Relaxed structures from a DFT study of an O vacancy in amorphous In-Ga-Zn oxide (In:Ga:Zn = 1:1:2)

They can include metastable forms and reference structures, such as a clean host or a free molecule. Learned potentials proposed many of the starting structures, and made any amorphous part.

A periodic cell (Ga18In18O89Zn36, charge +2), relaxed in r2SCAN:
161
Lattice="12.6079 0 0 0 12.6079 0 0 0 12.6079" pbc="T T T"
Zn 8.092 3.778 0.136
O 5.8 4.281 0.06
O 1.657 6.302 0.075
O 11.007 9.641 0.141
O 5.085 9.958 0.245
Zn 9.246 10.823 0.224
Zn 5.432 11.944 0.184
O 10.14 12.602 0.247
O 8.195 9.231 0.383
O 1.564 10.132 0.424
O 11.371 6.747 0.52
O 7.461 12.275 0.484
Ga 6.022 6.174 0.731
O 2.534 3.297 0.805
Zn 3.261 6.993 0.816
In 9.336 7.374 0.818
O 7.845 5.743 0.916
In 2.635 1.171 0.969
Zn 11.915 0.463 1.162
Ga 12.496 9.883 1.167
Ga 8.773 0.738 1.323
O 0.033 4.439 1.275
Ga 10.861 3.841 1.43
Ga 0.298 6.319 1.433
Zn 6.632 9.669 1.436
Zn 3.416 10.241 1.4
O 8.224 2.455 1.5
O 4.581 1.562 1.725
In 4.513 3.692 1.83
O 4.507 5.856 1.921
O 11.437 2.156 1.989
O 6.291 7.729 2.071
O 12.161 11.407 2.119
O 3.331 8.389 2.257
O 12.581 8.501 2.384
O 9.939 4.876 2.598
O 4.542 11.288 2.638
O 1.456 1.169 2.745
In 1.012 3.236 2.681
Zn 8.039 5.008 2.815
O 9.471 8.065 2.766
O 1.38 6.271 2.936
O 9.432 0.279 2.957
Ga 4.892 0.419 3.17
O 6.254 3.924 3.159
Ga 4.75 7.479 3.155
O 7.234 10.29 3.214
Zn 7.379 2.284 3.29
Zn 1.698 8.199 3.34
O 2.987 3.658 3.508
Ga 11.094 8.317 3.544
O 6.588 0.634 3.776
In 7.614 8.29 3.791
In 10.59 1.824 3.925
Ga 12.203 11.274 3.933
Zn 8.075 11.905 3.872
O 12.11 3.566 4.191
Zn 2.586 5.438 4.17
Zn 5.482 10.562 4.245
Zn 10.725 5.071 4.32
O 7.506 6.187 4.346
O 8.821 2.867 4.444
Ga 1.829 0.428 4.458
O 3.681 0.705 4.533
O 11.455 6.852 4.537
O 5.44 8.627 4.521
O 1.38 11.246 4.49
O 11.201 9.858 4.585
O 11.792 0.249 4.727
O 4.286 6.341 4.725
In 5.884 4.893 4.963
Zn 3.527 2.545 5.072
O 1.684 8.356 5.228
O 1.657 1.883 5.745
O 8.515 8.552 5.68
O 8.866 11.808 5.696
O 1.559 5.174 5.895
In 0.379 6.947 5.886
Zn 9.774 10.04 5.881
O 5.668 11.459 5.956
In 0.237 3.384 6.091
O 4.576 3.743 6.144
O 9.961 5.007 6.115
Zn 1.907 10.126 6.068
Zn 10.528 0.078 6.203
O 10.764 2.067 6.318
In 8.465 6.501 6.284
In 4.653 7.848 6.351
In 8.819 3.191 6.488
O 7.128 4.739 6.737
Zn 7.228 12.433 6.659
O 3.612 9.457 6.952
Ga 4.284 11.956 7.023
Zn 3.167 4.869 7.075
O 2.387 11.91 7.098
O 7.381 1.703 7.348
O 6.566 7.56 7.284
O 4.342 1.18 7.44
Zn 5.628 2.579 7.467
Zn 7.626 9.23 7.452
O 11.859 7.011 7.583
In 2.32 1.406 7.813
O 9.685 9.727 7.833
O 12.176 3.868 7.97
Zn 10.746 5.271 7.991
O 4.187 6.292 8.017
O 0.939 9.72 8.046
O 10.784 12.268 8.12
O 2.352 3.55 8.215
O 7.511 11.08 8.186
O 9.133 6.618 8.302
In 11.142 1.964 8.408
In 6.215 5.723 8.375
Zn 10.414 8.091 8.416
O 9.452 3.283 8.536
O 0.469 1.051 8.679
In 0.245 11.581 8.746
Zn 0.521 7.971 8.789
O 4.509 11.37 8.823
In 2.966 9.962 8.862
Ga 9.255 11.328 8.889
Zn 0.927 4.629 9.124
Zn 8.135 2.067 9.214
O 5.383 3.681 9.191
O 1.466 6.444 9.339
Zn 6.235 11.044 9.638
Zn 3.552 3.277 9.771
O 8.837 0.353 9.955
O 11.651 8.385 10.042
O 10.879 5.293 10.099
Zn 8.904 5.842 10.113
In 3.358 6.585 10.077
O 2.036 11.416 10.104
O 2.784 1.581 10.153
Zn 3.903 0.046 10.285
O 7.018 5.521 10.262
O 3.568 8.619 10.339
O 6.453 9.197 10.272
O 11.368 1.995 10.526
O 9.381 10.373 10.551
Zn 0.849 1.692 10.669
O 11.973 11.485 10.671
Ga 6.169 3.965 10.871
Ga 11.132 9.879 10.946
O 5.749 12.464 10.914
Zn 10.541 0.301 11.001
O 7.478 2.649 11.04
O 0.593 3.792 11.004
Ga 11.273 3.77 11.042
O 3.315 4.749 11.001
Zn 8.152 8.848 11.016
Zn 11.303 6.866 11.226
O 9.286 7.324 11.311
Zn 7.428 0.677 11.373
Ga 5.092 8.807 11.415
Ga 1.647 11.56 11.869
O 4.883 7.092 12.108
Ga 1.858 4.512 12.178
O 0.849 0.599 12.41
O 10.073 3.869 12.399
O 3.386 12.146 12.533

A periodic cell (Ga18In18O89Zn36, charge +2), relaxed in HSE06:
161
Lattice="12.6079 0 0 0 12.6079 0 0 0 12.6079" pbc="T T T"
O 3.4 12.143 0.022
Zn 8.098 3.763 0.134
O 5.796 4.287 0.054
O 1.665 6.281 0.083
O 11.043 9.663 0.122
Zn 5.428 11.94 0.129
O 10.127 0.007 0.231
Zn 9.303 10.813 0.242
O 5.102 9.959 0.255
O 8.229 9.241 0.409
O 1.58 10.135 0.424
O 11.37 6.751 0.533
O 7.435 12.298 0.462
Ga 6.018 6.17 0.74
O 2.546 3.3 0.788
Zn 3.263 6.991 0.832
In 9.332 7.359 0.828
O 7.838 5.745 0.919
In 2.64 1.19 0.993
Zn 11.909 0.46 1.14
Ga 12.517 9.899 1.163
Ga 8.749 0.732 1.308
O 0.02 4.427 1.301
Ga 10.851 3.827 1.439
Ga 0.3 6.296 1.422
Zn 6.65 9.66 1.446
Zn 3.441 10.257 1.426
O 8.223 2.451 1.502
O 4.56 1.588 1.776
In 4.512 3.7 1.831
O 4.515 5.85 1.934
O 11.434 2.147 1.99
O 6.296 7.723 2.09
O 12.171 11.418 2.115
O 3.342 8.387 2.273
O 12.572 8.534 2.387
O 9.916 4.842 2.607
In 0.993 3.23 2.689
O 4.517 11.287 2.707
O 1.471 1.188 2.764
Zn 8.02 5.021 2.815
O 9.467 8.041 2.77
O 9.417 0.264 2.929
O 1.372 6.295 2.923
Ga 4.886 0.419 3.192
O 6.246 3.922 3.174
Ga 4.757 7.482 3.168
O 7.238 10.272 3.233
Zn 7.379 2.284 3.294
Zn 1.685 8.215 3.33
O 2.956 3.684 3.484
Ga 11.094 8.319 3.535
O 6.585 0.633 3.773
In 7.619 8.281 3.799
In 10.575 1.801 3.902
Ga 12.189 11.28 3.927
Zn 8.069 11.908 3.872
O 12.101 3.558 4.19
Zn 2.575 5.461 4.158
Zn 10.722 5.071 4.314
Zn 5.487 10.547 4.267
O 7.492 6.185 4.357
Ga 1.84 0.43 4.468
O 8.829 2.814 4.465
O 11.458 6.85 4.521
O 5.449 8.612 4.542
O 1.354 11.267 4.509
O 3.681 0.728 4.559
O 11.181 9.866 4.564
O 11.752 0.247 4.715
O 4.288 6.341 4.735
Zn 3.493 2.58 5.029
In 5.876 4.894 4.965
O 1.633 8.37 5.219
O 1.643 1.894 5.746
O 8.514 8.527 5.684
O 8.866 11.808 5.697
O 1.545 5.174 5.883
In 0.369 6.94 5.868
Zn 9.759 10.034 5.867
O 5.655 11.479 5.964
In 0.215 3.381 6.081
O 4.571 3.731 6.127
O 9.942 5.005 6.109
Zn 1.9 10.12 6.077
Zn 10.522 0.089 6.214
O 10.786 2.071 6.332
In 8.451 6.486 6.287
In 4.67 7.843 6.363
In 8.832 3.18 6.488
O 7.117 4.737 6.73
Zn 7.233 12.428 6.665
O 3.578 9.399 6.972
Ga 4.278 11.973 7.025
Zn 3.159 4.864 7.058
O 2.395 11.922 7.084
O 7.378 1.712 7.34
O 6.561 7.548 7.3
O 4.336 1.168 7.544
Zn 5.619 2.573 7.456
Zn 7.647 9.211 7.457
O 11.87 7.019 7.564
In 2.307 1.423 7.791
O 9.69 9.725 7.822
O 12.182 3.874 7.957
Zn 10.747 5.273 7.985
O 4.194 6.276 8.011
O 0.948 9.742 8.083
O 10.792 12.268 8.123
O 2.352 3.551 8.208
O 7.521 11.067 8.184
O 9.142 6.62 8.288
In 11.16 1.971 8.406
In 6.207 5.703 8.365
Zn 10.424 8.091 8.399
O 9.464 3.267 8.52
O 0.48 1.05 8.675
Zn 0.507 7.974 8.788
O 4.514 11.328 8.796
In 0.263 11.595 8.763
In 2.968 9.95 8.873
Ga 9.265 11.323 8.879
Zn 0.928 4.629 9.121
Zn 8.141 2.069 9.205
O 5.389 3.68 9.193
O 1.471 6.449 9.315
Zn 6.236 11.018 9.624
Zn 3.556 3.28 9.755
O 8.83 0.35 9.942
In 3.35 6.587 10.04
O 11.642 8.382 10.041
O 10.875 5.29 10.104
Zn 8.898 5.869 10.102
O 2.068 11.42 10.122
Zn 3.931 0.081 10.166
O 2.788 1.593 10.168
O 7.015 5.521 10.238
O 3.586 8.601 10.332
O 6.458 9.196 10.307
O 11.376 2.001 10.515
O 9.395 10.373 10.538
O 11.962 11.494 10.645
Zn 0.859 1.689 10.679
Ga 6.174 3.976 10.868
Ga 11.145 9.887 10.929
O 5.736 12.467 10.87
Zn 10.533 0.304 10.979
O 7.474 2.657 11.034
O 0.597 3.798 11.006
Ga 11.278 3.77 11.041
O 3.319 4.769 10.972
Zn 8.166 8.872 11.046
Zn 11.285 6.869 11.234
Zn 7.415 0.677 11.347
O 9.275 7.321 11.332
Ga 5.092 8.796 11.432
Ga 1.719 11.571 11.892
O 4.888 7.098 12.137
Ga 1.884 4.509 12.158
O 0.877 0.592 12.416
O 10.085 3.859 12.402

A periodic cell (Ga18In18O89Zn36, charge +2), relaxed in r2SCAN:
161
Lattice="12.6079 0 0 0 12.6079 0 0 0 12.6079" pbc="T T T"
Zn 7.956 3.73 0.036
O 4.911 9.599 0.049
O 9.824 0.143 0.11
O 1.696 6.264 0.117
Zn 5.149 11.613 0.148
O 10.888 9.637 0.221
O 11.632 6.729 0.327
O 1.383 9.934 0.373
O 7.726 10.264 0.367
In 2.713 1.253 0.523
Zn 9.454 10.935 0.497
O 2.579 3.374 0.886
In 9.626 6.737 0.896
Ga 6.208 6.478 0.979
O 7.773 5.552 1.106
Zn 3.266 10.035 1.117
Ga 12.391 9.739 1.246
Zn 3.078 6.712 1.325
Zn 12.323 0.512 1.45
Ga 9.346 1.226 1.455
Ga 10.91 3.874 1.532
O 0.054 4.432 1.514
Ga 0.359 6.323 1.514
O 4.561 1.499 1.57
O 8.192 2.605 1.631
Zn 6.414 9.96 1.694
In 4.658 3.614 1.813
O 4.684 5.78 1.806
O 11.066 2.055 1.864
O 4.85 11.207 2.117
O 6.262 7.928 2.179
O 12.064 11.327 2.156
O 3.317 8.414 2.358
O 9.618 8.054 2.515
O 12.558 8.355 2.462
O 1.32 1.175 2.598
O 10.036 5.097 2.586
In 1.273 3.276 2.745
Zn 8.12 4.636 2.939
O 1.695 6.249 2.851
Ga 4.878 0.263 2.955
O 9.461 0.319 3.043
O 6.218 3.772 3.311
Ga 4.748 7.696 3.323
Zn 7.333 2.123 3.413
Zn 1.648 8.221 3.458
O 7.36 10.205 3.512
O 6.562 0.444 3.631
O 3.17 3.592 3.593
In 7.849 8.177 3.653
Ga 10.985 8.223 3.765
Ga 12.226 11.184 3.977
Zn 8.174 11.905 3.969
In 10.617 1.777 4.08
O 12.099 3.413 4.108
Ga 1.746 0.427 4.325
O 3.623 0.596 4.284
Zn 10.936 5.074 4.305
Zn 2.691 5.355 4.278
O 7.554 6.139 4.267
O 8.851 2.973 4.367
O 11.807 6.766 4.502
O 1.426 11.198 4.47
O 11.939 0.24 4.703
O 4.339 6.369 4.658
O 5.347 8.738 4.701
O 11.246 9.824 4.678
Zn 5.895 10.536 4.774
In 5.899 4.927 5.029
Zn 3.713 2.332 5.17
O 9.26 8.197 5.225
O 1.881 8.325 5.339
O 1.631 1.872 5.659
O 1.464 4.984 5.83
O 8.97 11.796 5.794
Zn 9.724 9.958 6.012
In 0.088 3.294 6.084
O 10.154 4.89 6.096
In 8.729 6.424 6.114
In 0.574 6.901 6.065
Zn 1.935 10.166 6.139
O 4.597 3.742 6.219
O 5.763 11.726 6.152
Zn 10.768 12.535 6.292
O 10.76 1.946 6.388
In 4.385 7.927 6.408
In 8.781 3.173 6.473
O 7.251 4.91 6.703
Zn 7.407 12.545 6.868
O 7.29 1.845 7.047
Zn 3.123 4.75 7.044
O 3.79 9.855 6.961
O 4.126 1.211 7.232
Ga 4.242 11.907 7.153
O 2.215 11.929 7.259
O 6.35 7.821 7.362
O 3.092 6.652 7.498
Zn 5.566 2.462 7.607
O 11.806 6.964 7.598
In 2.122 1.415 7.718
O 11.17 11.339 7.739
O 9.24 9.466 7.853
O 12.185 3.751 8.029
Zn 10.694 5.144 8.104
O 1.204 9.523 8.131
Zn 7.247 9.338 8.173
O 8.991 6.563 8.324
O 2.458 3.483 8.421
In 6.851 6.082 8.441
O 7.565 11.315 8.437
O 9.397 3.46 8.49
Zn 10.33 8.046 8.456
In 10.957 1.942 8.58
In 0.41 11.457 8.741
Zn 0.45 7.938 8.806
Ga 9.476 11.224 8.784
O 0.397 1.038 8.862
In 3.141 9.943 8.98
O 4.594 11.539 8.993
O 9.608 0.447 9.175
Zn 0.908 4.451 9.224
O 5.071 5.647 9.313
Zn 7.817 3.169 9.542
O 5.657 2.838 9.581
In 3.193 6.464 9.63
O 1.101 6.347 9.781
Zn 3.732 3.107 9.92
Zn 6.355 11.436 9.901
O 11.522 8.284 10.057
O 2.173 11.426 10.116
O 10.912 5.384 10.158
O 3.708 8.382 10.204
O 6.562 9.331 10.174
O 7.443 5.04 10.28
Zn 9.085 6.097 10.442
Zn 3.745 0.021 10.452
O 9.478 10.424 10.496
O 11.196 2.145 10.704
O 12.352 11.103 10.746
Zn 0.631 1.658 10.789
O 2.823 1.685 10.903
Zn 9.513 0.964 11.019
O 3.429 4.776 11.012
Ga 5.595 5.01 11.004
Ga 11.121 9.805 11.014
O 0.584 3.803 11.145
Zn 12.163 6.701 11.093
Ga 11.241 3.891 11.18
Ga 5.246 8.538 11.224
O 5.682 0.054 11.274
O 8.054 2.28 11.256
Zn 6.127 1.929 11.37
Zn 8.131 9.212 11.383
O 8.897 7.48 11.71
Ga 1.349 11.386 11.794
O 5.617 6.788 11.866
Ga 1.986 4.52 12.159
O 0.767 0.539 12.421
O 5.797 3.735 12.394
O 10.065 4.219 12.548
O 3.146 11.886 12.583

A periodic cell (Ga18In18O89Zn36, charge +2), relaxed in HSE06:
161
Lattice="12.6079 0 0 0 12.6079 0 0 0 12.6079" pbc="T T T"
Zn 7.95 3.726 0.041
O 4.911 9.598 0.048
O 9.771 0.157 0.108
O 1.721 6.218 0.114
Zn 5.163 11.606 0.131
O 10.908 9.667 0.218
O 11.652 6.723 0.349
O 1.392 9.98 0.392
O 7.726 10.244 0.382
In 2.75 1.266 0.466
Zn 9.447 10.942 0.473
O 2.582 3.356 0.869
In 9.641 6.725 0.908
Ga 6.2 6.472 1.006
O 7.774 5.565 1.112
Zn 3.278 10.046 1.12
Zn 3.077 6.715 1.339
Ga 12.396 9.791 1.253
Zn 12.358 0.528 1.459
Ga 9.343 1.227 1.468
Ga 10.898 3.849 1.529
O 0.052 4.375 1.51
Ga 0.382 6.234 1.476
O 4.551 1.511 1.573
O 8.211 2.624 1.643
Zn 6.412 9.951 1.709
In 4.656 3.611 1.805
O 4.673 5.748 1.778
O 11.063 2.041 1.876
O 4.848 11.22 2.102
O 6.24 7.913 2.215
O 12.051 11.363 2.168
O 3.315 8.411 2.369
O 9.61 8.039 2.518
O 12.542 8.455 2.5
O 1.317 1.166 2.626
O 10.038 5.085 2.567
In 1.265 3.24 2.737
O 1.656 6.274 2.84
Ga 4.874 0.269 2.946
Zn 8.117 4.629 2.932
O 9.432 0.342 3.059
O 6.2 3.758 3.313
Zn 7.34 2.12 3.422
Ga 4.732 7.718 3.359
Zn 1.631 8.246 3.45
O 7.341 10.185 3.531
O 6.552 0.443 3.625
O 3.135 3.614 3.57
In 7.856 8.164 3.647
Ga 11.008 8.257 3.718
Ga 12.201 11.192 3.986
Zn 8.161 11.896 3.969
In 10.612 1.774 4.09
O 12.095 3.407 4.117
Ga 1.753 0.414 4.334
O 3.622 0.607 4.275
Zn 10.911 5.063 4.298
Zn 2.674 5.378 4.261
O 7.544 6.128 4.262
O 8.86 2.974 4.373
O 11.748 6.776 4.483
O 1.397 11.204 4.49
O 4.341 6.362 4.648
O 11.903 0.237 4.717
O 5.299 8.749 4.74
O 11.197 9.839 4.669
Zn 5.89 10.529 4.801
In 5.894 4.924 5.016
Zn 3.688 2.359 5.123
O 9.181 8.201 5.256
O 1.809 8.32 5.338
O 1.629 1.867 5.664
O 1.448 5.003 5.819
O 8.952 11.786 5.796
In 0.512 6.894 6.02
Zn 9.686 9.946 6.013
In 0.097 3.291 6.078
O 10.127 4.901 6.091
In 8.707 6.419 6.111
O 4.588 3.732 6.185
Zn 1.926 10.144 6.157
O 5.741 11.72 6.175
Zn 10.743 12.53 6.302
O 10.753 1.948 6.395
In 8.785 3.171 6.47
In 4.423 7.926 6.458
O 7.231 4.921 6.698
Zn 7.399 12.537 6.874
O 7.293 1.845 7.002
Zn 3.119 4.747 7.025
O 3.772 9.828 6.99
Ga 4.232 11.897 7.184
O 4.124 1.191 7.305
O 2.223 11.925 7.259
O 6.367 7.818 7.389
O 3.158 6.635 7.506
Zn 5.573 2.446 7.575
O 11.817 6.966 7.593
In 2.125 1.409 7.711
O 11.177 11.36 7.761
O 9.262 9.474 7.874
O 12.186 3.75 8.008
Zn 10.684 5.135 8.095
Zn 7.281 9.329 8.202
O 1.198 9.532 8.155
O 8.991 6.559 8.322
O 2.456 3.483 8.401
In 6.86 6.072 8.441
O 7.582 11.316 8.449
O 9.397 3.456 8.477
Zn 10.339 8.038 8.454
In 10.958 1.944 8.572
In 0.412 11.464 8.745
O 0.407 1.041 8.848
Zn 0.454 7.931 8.804
Ga 9.488 11.231 8.799
In 3.126 9.932 8.996
O 4.593 11.496 9.01
O 9.619 0.456 9.175
Zn 0.91 4.458 9.207
O 5.099 5.676 9.344
O 5.681 2.842 9.55
Zn 7.821 3.19 9.542
In 3.213 6.462 9.625
O 1.129 6.35 9.775
Zn 3.757 3.116 9.882
Zn 6.359 11.415 9.902
O 11.534 8.289 10.063
O 2.17 11.43 10.108
O 10.93 5.382 10.158
O 3.717 8.376 10.204
O 6.579 9.316 10.196
O 7.455 5.056 10.281
Zn 3.758 0.009 10.447
Zn 9.099 6.097 10.443
O 9.491 10.423 10.508
O 11.208 2.153 10.682
O 12.366 11.107 10.747
Zn 0.638 1.661 10.774
O 2.854 1.693 10.88
Zn 9.516 0.986 11.015
O 3.447 4.771 10.988
Ga 5.618 5.034 11.021
Ga 11.137 9.81 11.014
O 0.596 3.799 11.13
Zn 12.164 6.708 11.092
O 8.06 2.298 11.25
Ga 11.258 3.889 11.172
Ga 5.249 8.535 11.228
O 5.7 0.055 11.265
Zn 6.142 1.931 11.331
Zn 8.149 9.193 11.403
O 8.942 7.469 11.726
Ga 1.361 11.402 11.787
O 5.633 6.799 11.889
Ga 2.019 4.491 12.127
O 0.795 0.555 12.418
O 5.803 3.74 12.383
O 10.086 4.207 12.539
O 3.167 11.905 12.55

A periodic cell (Ga18In18O89Zn36, charge +2), relaxed in r2SCAN:
161
Lattice="12.6079 0 0 0 12.6079 0 0 0 12.6079" pbc="T T T"
O 1.663 6.366 -0.001
O 10.942 9.579 0.104
O 5.131 9.893 0.131
Zn 9.188 10.857 0.117
Zn 8.092 3.894 0.183
O 10.213 12.595 0.199
O 8.147 9.241 0.259
O 1.438 10.052 0.313
Zn 5.357 11.86 0.343
O 11.331 6.669 0.409
O 7.526 12.166 0.529
Ga 6.017 6.209 0.645
In 9.37 7.467 0.68
O 2.463 3.238 0.889
O 7.858 5.814 0.884
In 2.595 1.093 0.956
Zn 11.958 0.443 1.228
O 7.896 2.231 1.188
Ga 12.425 9.772 1.173
Zn 3.373 10.189 1.191
Ga 8.861 0.662 1.309
Zn 2.969 6.778 1.33
Ga 10.932 3.896 1.436
O 0.086 4.56 1.362
Zn 6.656 9.718 1.409
Ga 0.198 6.511 1.505
O 4.598 1.542 1.605
In 4.531 3.672 1.793
O 4.559 5.823 1.826
O 11.449 2.186 1.981
O 6.288 7.771 2.018
O 12.14 11.315 2.126
O 0.007 8.341 2.306
O 3.344 8.487 2.303
O 4.712 11.303 2.409
O 9.906 4.783 2.634
O 9.466 8.047 2.633
O 1.399 1.121 2.716
In 1.054 3.216 2.715
Zn 8.032 5.145 2.79
O 1.635 6.311 2.783
O 9.483 0.318 2.962
Ga 4.914 0.423 3.09
O 6.295 3.935 3.097
Ga 4.801 7.593 3.136
Zn 7.411 2.301 3.203
O 7.331 10.309 3.206
Zn 1.66 8.291 3.386
O 3.039 3.626 3.524
O 6.608 0.648 3.701
In 7.652 8.295 3.728
Ga 10.727 8.214 3.929
Ga 12.223 11.185 3.943
Zn 8.123 11.953 3.909
In 10.651 1.824 3.965
O 12.153 3.514 4.238
Zn 2.647 5.417 4.189
Zn 5.588 10.651 4.213
Zn 10.755 5.01 4.33
O 7.451 6.232 4.324
O 11.684 6.728 4.349
Ga 1.763 0.391 4.435
O 3.64 0.641 4.395
O 8.822 2.782 4.428
O 5.525 8.711 4.499
O 1.412 11.173 4.495
O 4.331 6.402 4.586
O 11.906 0.235 4.666
O 11.248 9.822 4.692
In 5.857 4.896 4.916
Zn 3.572 2.43 5.109
O 1.839 8.297 5.272
O 9.176 8.256 5.259
O 1.676 1.832 5.743
O 8.907 11.802 5.729
O 1.573 5.153 5.855
In 0.435 6.944 5.882
O 5.705 11.549 5.929
Zn 9.696 10.014 6.021
In 0.307 3.362 6.145
O 4.577 3.724 6.092
O 9.936 4.982 6.062
Zn 1.97 10.103 6.097
Zn 10.695 12.601 6.204
In 8.448 6.525 6.277
In 4.659 7.911 6.272
O 10.733 1.966 6.362
In 8.775 3.18 6.472
O 7.103 4.784 6.687
Zn 7.263 12.467 6.689
O 3.799 9.653 6.912
Zn 3.178 4.863 7.068
Ga 4.304 11.918 7.054
O 6.647 7.671 7.222
O 2.357 11.896 7.186
O 4.28 1.191 7.296
O 7.343 1.737 7.372
Zn 5.579 2.581 7.48
O 11.908 7.003 7.562
O 4.215 6.358 7.66
O 11.063 11.469 7.736
In 2.289 1.386 7.862
O 9.272 9.495 7.891
O 12.173 3.87 7.986
Zn 10.697 5.203 7.955
O 1.138 9.59 8.042
Zn 7.29 9.28 8.089
O 2.313 3.559 8.194
O 9.191 6.567 8.239
In 6.103 5.767 8.289
O 7.531 11.315 8.34
Zn 10.431 8.065 8.355
In 11.055 1.993 8.464
O 9.399 3.365 8.513
O 0.362 1.003 8.645
In 0.386 11.494 8.635
Ga 9.402 11.284 8.727
Zn 0.601 7.908 8.786
In 3.101 9.953 8.875
O 4.584 11.472 8.906
Zn 8.164 1.993 9.22
O 5.279 3.732 9.16
Zn 0.918 4.651 9.159
O 9.537 0.511 9.323
O 1.526 6.428 9.475
Zn 3.465 3.346 9.813
Zn 6.317 11.452 9.812
Zn 8.889 5.834 10.028
O 11.667 8.417 9.962
O 2.721 1.597 10.126
O 10.851 5.281 10.089
O 7.015 5.542 10.125
O 6.544 9.366 10.087
O 2.098 11.406 10.081
O 3.63 8.622 10.348
Zn 3.79 0.014 10.443
O 9.475 10.522 10.506
O 11.399 2.038 10.584
Zn 0.802 1.709 10.661
O 12.154 11.434 10.7
Ga 6.185 4.013 10.774
In 3.084 6.678 10.796
O 7.462 2.651 10.931
Zn 8.232 8.943 10.9
Ga 11.186 9.888 10.927
Zn 10.624 0.279 10.964
O 0.543 3.838 11.052
Ga 11.236 3.796 11.074
Zn 11.31 6.88 11.123
O 5.662 0.081 11.158
O 3.25 4.663 11.185
O 9.286 7.375 11.172
Ga 5.233 8.791 11.279
Ga 1.409 11.503 11.776
O 5.069 7.057 11.891
Zn 6.943 1.214 12.108
Ga 1.73 4.467 12.316
O 0.81 0.606 12.403
O 10.049 3.859 12.453
O 5.897 4.259 12.602
O 3.259 12.015 12.554

A periodic cell (Ga18In18O89Zn36, charge +2), relaxed in HSE06:
161
Lattice="12.6079 0 0 0 12.6079 0 0 0 12.6079" pbc="T T T"
O 1.672 6.354 0.004
O 10.975 9.602 0.095
O 5.137 9.889 0.132
Zn 9.226 10.856 0.134
O 10.213 0.004 0.191
Zn 8.096 3.887 0.182
O 8.178 9.246 0.289
O 1.464 10.08 0.32
Zn 5.353 11.853 0.32
O 11.316 6.668 0.419
O 7.528 12.174 0.513
Ga 6.004 6.187 0.636
In 9.359 7.45 0.695
O 2.457 3.242 0.883
O 7.845 5.812 0.889
In 2.592 1.109 0.964
Zn 11.954 0.44 1.224
O 7.895 2.231 1.187
Ga 12.45 9.781 1.168
Zn 3.386 10.19 1.21
Ga 8.853 0.665 1.296
Ga 10.927 3.893 1.444
O 0.071 4.565 1.382
Zn 2.969 6.764 1.352
Zn 6.663 9.7 1.413
Ga 0.198 6.512 1.495
O 4.58 1.56 1.625
In 4.526 3.669 1.808
O 4.559 5.795 1.816
O 11.453 2.187 1.988
O 6.279 7.761 2.034
O 12.152 11.313 2.128
O 0.044 8.332 2.261
O 3.352 8.476 2.315
O 4.705 11.307 2.417
O 9.884 4.751 2.644
O 9.446 8.017 2.648
O 1.408 1.137 2.72
In 1.039 3.219 2.709
Zn 8.018 5.158 2.794
O 1.628 6.305 2.785
O 9.474 0.32 2.943
Ga 4.91 0.423 3.087
O 6.287 3.927 3.114
Zn 7.413 2.294 3.21
Ga 4.802 7.601 3.153
O 7.324 10.296 3.219
Zn 1.655 8.282 3.382
O 3.014 3.634 3.511
O 6.601 0.639 3.693
In 7.638 8.29 3.735
Ga 12.21 11.189 3.944
Zn 8.125 11.952 3.899
In 10.646 1.814 3.953
Ga 10.681 8.209 3.962
O 12.152 3.507 4.242
Zn 2.647 5.423 4.187
Zn 5.588 10.648 4.226
Zn 10.758 5.005 4.325
O 7.439 6.237 4.335
Ga 1.771 0.395 4.432
O 3.638 0.65 4.391
O 8.83 2.745 4.441
O 11.664 6.739 4.351
O 5.526 8.707 4.518
O 1.39 11.193 4.514
O 4.338 6.401 4.583
O 11.869 0.232 4.657
O 11.221 9.826 4.674
In 5.855 4.899 4.916
Zn 3.55 2.445 5.086
O 1.784 8.307 5.266
O 9.151 8.252 5.269
O 1.668 1.832 5.745
O 8.899 11.8 5.727
O 1.563 5.156 5.849
In 0.421 6.933 5.868
O 5.686 11.558 5.941
Zn 9.682 10.018 6.025
In 0.308 3.36 6.136
O 4.579 3.719 6.071
O 9.919 4.98 6.052
Zn 1.967 10.095 6.108
Zn 10.686 12.604 6.211
In 8.441 6.513 6.277
In 4.685 7.909 6.291
O 10.741 1.962 6.375
In 8.788 3.169 6.466
O 7.096 4.782 6.678
Zn 7.264 12.459 6.696
O 3.783 9.614 6.927
Zn 3.179 4.856 7.053
Ga 4.298 11.937 7.066
O 6.653 7.662 7.236
O 2.369 11.897 7.19
O 4.272 1.197 7.325
O 7.347 1.743 7.364
Zn 5.58 2.579 7.467
O 4.238 6.34 7.633
O 11.922 7.013 7.551
O 11.069 11.47 7.743
In 2.284 1.391 7.859
Zn 10.689 5.191 7.95
O 9.283 9.497 7.896
O 12.182 3.874 7.968
Zn 7.312 9.264 8.111
O 1.141 9.607 8.07
O 2.312 3.561 8.188
O 9.2 6.567 8.225
In 6.104 5.75 8.276
Zn 10.441 8.062 8.349
O 7.545 11.313 8.348
In 11.068 2 8.46
O 9.413 3.361 8.493
O 0.367 1 8.635
In 0.389 11.502 8.642
Ga 9.414 11.286 8.731
Zn 0.592 7.913 8.791
In 3.1 9.955 8.878
O 4.583 11.46 8.902
Zn 8.182 1.994 9.207
O 5.288 3.728 9.157
Zn 0.921 4.661 9.153
O 9.552 0.514 9.317
O 1.538 6.439 9.473
Zn 3.471 3.352 9.797
Zn 6.313 11.433 9.807
Zn 8.884 5.862 10.017
O 11.659 8.415 9.969
O 2.722 1.605 10.111
O 10.846 5.279 10.093
O 7.011 5.541 10.1
O 6.553 9.357 10.108
O 2.111 11.41 10.085
O 3.637 8.615 10.338
Zn 3.797 0.028 10.428
O 9.492 10.526 10.508
O 11.408 2.049 10.568
Zn 0.809 1.714 10.66
O 12.166 11.438 10.688
Ga 6.2 4.015 10.76
In 3.072 6.687 10.804
O 7.469 2.654 10.919
Zn 8.246 8.968 10.935
Ga 11.203 9.896 10.921
Zn 10.641 0.284 10.955
O 5.667 0.081 11.145
O 0.542 3.846 11.054
Ga 11.239 3.799 11.075
Zn 11.286 6.883 11.132
O 3.246 4.675 11.165
O 9.27 7.374 11.195
Ga 5.227 8.784 11.281
Ga 1.441 11.521 11.781
O 5.058 7.058 11.899
Zn 6.95 1.213 12.087
Ga 1.747 4.464 12.3
O 0.82 0.609 12.405
O 10.06 3.853 12.457
O 5.901 4.259 12.582
O 3.269 12.051 12.558
